Relaxed crystal structures

CuHg2InSe4 (Cm), relaxed in HSE06:
{"group": "Cm", "cell": {"a": 15.731, "b": 4.245, "c": 7.337, "beta": 117.59}, "sites": [["Cu", "2a", 0, 0, 0], ["Hg", "2a", 0.2439, 0, 0.8788], ["Hg", "2a", 0.7404, 0, 0.4155], ["In", "2a", 0.4945, 0, 0.4673], ["Se", "2a", 0.0515, 0, 0.7162], ["Se", "2a", 0.3081, 0, 0.2927], ["Se", "2a", 0.5527, 0, 0.1893], ["Se", "2a", 0.8237, 0, 0.8151]]}

CuHg2InSe4 (I-42m), relaxed in HSE06:
{"group": "I-42m", "cell": {"a": 5.986, "c": 12.096}, "sites": [["Cu", "2a", 0, 0, 0], ["In", "2b", 0, 0, 0.5], ["Hg", "4d", 0, 0.5, 0.25], ["Se", "8i", 0.2389, 0.2389, 0.1157]]}
